Relaxed surfaces of Zr4CN3 (P3m1)

Miller indices refer to the conventional cell with roughly a = 3.2 Å, c = 10.8 Å. A slab's termination, or an adsorbate's site, needn't be the most stable one. Unless it was free, the lattice is the bulk crystal's, which may come from another functional.

A (10-10) slab (4 C, 12 N and 16 Zr atoms), relaxed in r2SCAN with the first 16 atoms held:
32
Lattice="3.2433 0 0 0 10.827 0 0 0 27.1715" pbc="T T F"
Zr 1.622 2.692 11.245
N 1.622 6.687 11.245
N 1.622 9.472 11.245
Zr 0 0.01 12.181
Zr 0 5.423 12.181
C 1.622 1.314 13.118
N 1.622 4.166 13.118
Zr 1.622 8.098 13.118
Zr 0 2.692 14.054
N 0 6.687 14.054
N 0 9.472 14.054
Zr 1.622 0.01 14.99
Zr 1.622 5.423 14.99
C 0 1.314 15.926
N 0 4.166 15.926
Zr 0 8.098 15.926
Zr 1.622 8.094 7.775
N 0 6.661 8.429
N 0 9.471 8.428
Zr 1.622 5.477 9.481
Zr 1.622 10.77 9.47
C 0 1.265 10.285
N 0 4.223 10.33
Zr 0 8.093 10.35
Zr 1.622 2.706 16.846
N 1.622 6.623 16.839
N 1.622 9.512 16.816
Zr 0 0.038 17.718
Zr 0 5.305 17.722
C 1.622 1.286 18.806
N 1.622 4.204 18.759
Zr 0 2.689 19.451

A (01-11) slab (4 C, 12 N and 16 Zr atoms), relaxed in r2SCAN with the first 15 atoms held:
32
Lattice="3.2433 0 0 -1.6217 11.1854 0 0 0 26.8625" pbc="T T F"
N 0 4.973 11.206
Zr 1.622 0.715 11.344
N 1.622 7.649 11.479
C 0 2.212 11.922
Zr 1.622 3.781 12.483
Zr 0 6.659 12.703
Zr 1.622 9.484 12.938
N 0 11.049 13.499
N 1.622 5.679 13.925
Zr 0 1.42 14.062
N 0 8.354 14.198
C 1.622 2.918 14.641
Zr 0 4.486 15.202
Zr 1.622 7.365 15.422
Zr 0 10.19 15.656
Zr 1.622 8.17 7.76
N 0 9.652 8.024
Zr 1.622 11.147 8.711
N 0 6.946 8.763
C 1.622 1.522 9.159
Zr 0 2.985 9.794
Zr 1.622 5.95 9.983
Zr 0 8.787 10.254
N 1.622 10.384 10.743
N 0 0.586 16.16
N 0 6.36 16.648
Zr 1.622 2.136 16.71
N 1.622 8.979 16.858
C 0 3.585 17.471
Zr 1.622 5.126 17.852
Zr 0 7.856 18.152
N 1.622 6.9 19.016

A (01-12) slab (5 C, 15 N and 20 Zr atoms), relaxed in r2SCAN with the first 14 atoms held:
40
Lattice="3.2433 0 0 0 12.1976 0 0 0 27.796" pbc="T T F"
C 0 2.891 11.637
Zr 1.622 4.545 11.834
N 0 9.386 12.486
N 1.622 6.717 12.816
Zr 0 11.5 13.499
N 1.622 0.953 13.697
Zr 0 2.596 13.9
Zr 1.622 8.694 13.9
C 1.622 4.185 14.13
Zr 0 5.839 14.327
N 1.622 10.679 14.98
N 0 8.01 15.31
Zr 1.622 0.596 15.992
N 0 2.247 16.19
N 0 7.118 7.783
Zr 0 8.981 8.651
N 1.622 10.55 8.672
Zr 1.622 6.229 8.758
Zr 0 12.145 9.041
C 1.622 1.6 9.128
Zr 0 3.159 9.395
N 1.622 8.081 10.007
N 0 5.402 10.305
Zr 1.622 10.203 11.059
N 0 11.874 11.174
Zr 0 7.318 11.402
Zr 1.622 1.294 11.466
Zr 1.622 3.918 16.356
Zr 0 10.038 16.416
C 0 5.485 16.659
Zr 1.622 7.133 16.779
N 0 11.988 17.467
N 1.622 9.298 17.798
Zr 0 1.996 18.36
N 1.622 3.456 18.67
Zr 0 5.217 18.837
Zr 1.622 11.176 19.056
C 1.622 6.775 19.199
Zr 0 8.403 19.234
N 0 10.326 20.029

A (01-13) slab (10 C, 30 N and 40 Zr atoms), relaxed in r2SCAN with the first 26 atoms held:
80
Lattice="6.4867 0 0 -1.6217 13.7196 0 0 0 26.083" pbc="T T F"
Zr 1.622 10.416 11.029
Zr 4.865 10.416 11.029
N 0 5.588 11.227
N 3.243 5.588 11.227
Zr 0 7.73 11.933
Zr 3.243 7.73 11.933
N 0 9.878 12.634
N 3.243 9.878 12.634
Zr 1.622 4.999 12.872
Zr 4.865 4.999 12.872
Zr 1.622 1.733 13.041
Zr 4.865 1.733 13.041
C 0 3.337 12.979
C 3.243 3.337 12.979
N 0 0.081 13.14
N 3.243 0.081 13.14
Zr 0 12.141 13.245
Zr 3.243 12.141 13.245
N 1.622 7.313 13.444
N 4.865 7.313 13.444
Zr 1.622 9.455 14.15
Zr 4.865 9.455 14.15
N 1.622 11.603 14.851
N 4.865 11.603 14.851
Zr 0 6.724 15.088
Zr 3.243 6.724 15.088
Zr 0 4.332 7.721
N 0 6.385 8.29
N 3.243 6.78 8.44
Zr 1.587 1.452 8.501
Zr 4.899 1.453 8.503
C 1.621 13.613 8.477
C 4.865 13.589 8.527
N 1.597 10.3 8.64
N 4.888 10.303 8.634
Zr -0.002 11.956 8.72
Zr 3.246 11.961 8.718
Zr 0 8.757 8.902
Zr 3.244 8.756 8.921
N 1.535 3.862 8.98
N 4.951 3.861 8.979
Zr 1.676 6.012 9.631
Zr 4.811 6.011 9.629
N 1.601 8.164 10.417
N 4.886 8.165 10.418
Zr 3.244 3.292 10.573
C 1.617 1.596 10.739
C 4.869 1.596 10.738
Zr -0.001 3.267 10.686
Zr 0 0.007 10.88
Zr 3.244 0.013 10.868
N 0.004 12.08 10.867
N 3.24 12.078 10.864
Zr 0.001 3.479 15.221
Zr 3.243 3.487 15.201
C 1.62 5.073 15.237
C 4.868 5.077 15.243
Zr 3.243 0.133 15.4
N 1.624 1.821 15.354
N 4.863 1.822 15.356
Zr 0.001 0.096 15.516
N 0.012 9.018 15.659
N 3.232 9.016 15.659
Zr -0.055 11.165 16.473
Zr 3.299 11.163 16.473
N 0.053 13.338 17.079
N 3.191 13.338 17.079
Zr 4.865 8.431 17.223
Zr 1.621 8.419 17.257
Zr 1.625 5.222 17.432
Zr 4.861 5.219 17.43
Zr 1.669 1.958 17.514
Zr 4.819 1.957 17.514
N 3.245 3.469 17.542
C 0.024 6.832 17.529
C 3.221 6.826 17.529
N 0.001 3.394 17.631
N 4.866 10.432 17.66
N 1.621 10.836 17.819
Zr 1.622 12.888 18.341
